Relaxed surfaces of Hf5TiC6 (C2/m)

Miller indices refer to the conventional cell with roughly a = 5.6 Å, b = 9.8 Å, c = 5.6 Å, beta = 109.5°. A slab's termination, or an adsorbate's site, needn't be the most stable one. Unless it was free, the lattice is the bulk crystal's, which may come from another functional.

A (10-1) slab (30 C, 25 Hf and 5 Ti atoms), relaxed in r2SCAN:
60
Lattice="6.4994 0 0 0 9.7495 0 0 0 24.2502" pbc="T T F"
C 3.245 0 7.512
C 3.278 3.283 7.539
C 6.472 3.28 7.535
C 3.278 6.467 7.539
C 6.472 6.469 7.535
C 0.003 0 7.566
Hf 1.618 1.627 7.599
Hf 4.879 1.642 7.597
Hf 1.624 4.875 7.596
Hf 1.618 8.123 7.599
Hf 4.879 8.108 7.597
Ti 4.873 4.875 7.703
Hf 3.251 0 9.842
Ti 6.495 0 9.835
C 1.601 1.602 9.808
C 4.899 1.599 9.81
Hf 0.005 3.246 9.849
Hf 3.243 3.252 9.847
C 1.627 4.875 9.844
C 4.871 4.875 9.799
Hf 0.005 6.503 9.849
Hf 3.243 6.498 9.847
C 1.601 8.148 9.808
C 4.899 8.151 9.81
C 6.497 0 12.093
Hf 1.625 1.62 12.125
Hf 4.874 1.619 12.125
C 0.023 3.273 12.125
C 3.226 3.273 12.125
Ti 1.625 4.875 12.125
Hf 4.874 4.875 12.125
C 0.023 6.476 12.125
C 3.226 6.476 12.125
Hf 1.625 8.129 12.125
Hf 4.874 8.131 12.125
C 3.252 0 12.157
Ti 3.253 0 14.415
Hf 6.497 0 14.409
C 1.648 1.602 14.443
C 4.85 1.599 14.44
Hf 3.244 3.246 14.401
Hf 0.006 3.252 14.403
C 1.622 4.875 14.407
Hf 0.006 6.498 14.403
Hf 3.244 6.503 14.401
C 1.648 8.148 14.443
C 4.85 8.151 14.44
C 4.877 4.875 14.451
Ti 4.876 4.875 16.548
C 0.005 0 16.738
C 3.246 0 16.684
Hf 1.631 1.627 16.651
Hf 4.869 1.642 16.653
C 3.276 3.28 16.715
C 6.47 3.283 16.711
Hf 1.625 4.875 16.654
C 3.276 6.469 16.715
C 6.47 6.467 16.711
Hf 1.631 8.123 16.651
Hf 4.869 8.108 16.653

A (131) slab (30 C, 25 Hf and 5 Ti atoms), relaxed in r2SCAN:
60
Lattice="7.2665 0 0 2.9049 8.717 0 0 0 24.2598" pbc="T T F"
C 0.727 2.18 7.509
C 3.645 3.671 7.54
C 6.497 5.102 7.542
C 2.214 6.524 7.538
C 5.076 7.95 7.548
C 5.084 0.724 7.567
Hf 2.916 1.45 7.604
Hf 5.801 2.92 7.598
Hf 1.471 4.371 7.6
Hf 7.251 7.259 7.603
Hf 2.906 8.698 7.599
Ti 4.362 5.811 7.713
C 7.232 0.012 9.814
Ti 5.089 0.724 9.841
C 2.938 1.442 9.81
Hf 7.987 2.181 9.846
C 5.807 2.874 9.813
C 1.452 4.359 9.843
C 4.358 5.812 9.804
C 7.274 7.295 9.817
Hf 3.629 3.627 9.854
Hf 6.547 5.083 9.854
Hf 9.439 6.54 9.856
Hf 5.092 7.995 9.853
Hf 0 0 12.13
C 5.086 0.726 12.093
Hf 2.907 1.452 12.129
C 8 2.21 12.126
Hf 5.816 2.903 12.113
C 3.599 3.643 12.129
Ti 1.452 4.359 12.13
C 6.572 5.074 12.131
Hf 4.355 5.814 12.147
C 2.171 6.507 12.134
Hf 7.265 7.265 12.131
C 5.085 7.991 12.167
Hf 5.079 0.722 14.407
C 2.897 1.422 14.443
Hf 0.733 2.177 14.404
Hf 3.625 3.634 14.406
C 1.453 4.358 14.417
Hf 6.543 5.09 14.406
C 4.365 5.843 14.447
Hf 2.184 6.536 14.414
C 7.233 7.275 14.45
Ti 5.082 7.993 14.419
C 2.939 8.706 14.446
C 5.813 2.905 14.456
Ti 5.809 2.906 16.547
Hf 7.265 0.019 16.661
C 5.095 0.767 16.711
Hf 2.921 1.458 16.656
C 7.957 2.193 16.721
C 3.674 3.615 16.717
Hf 8.7 4.346 16.66
C 6.527 5.046 16.72
Hf 4.37 5.797 16.662
Hf 7.256 7.268 16.656
C 5.088 7.993 16.693
C 9.444 6.537 16.75
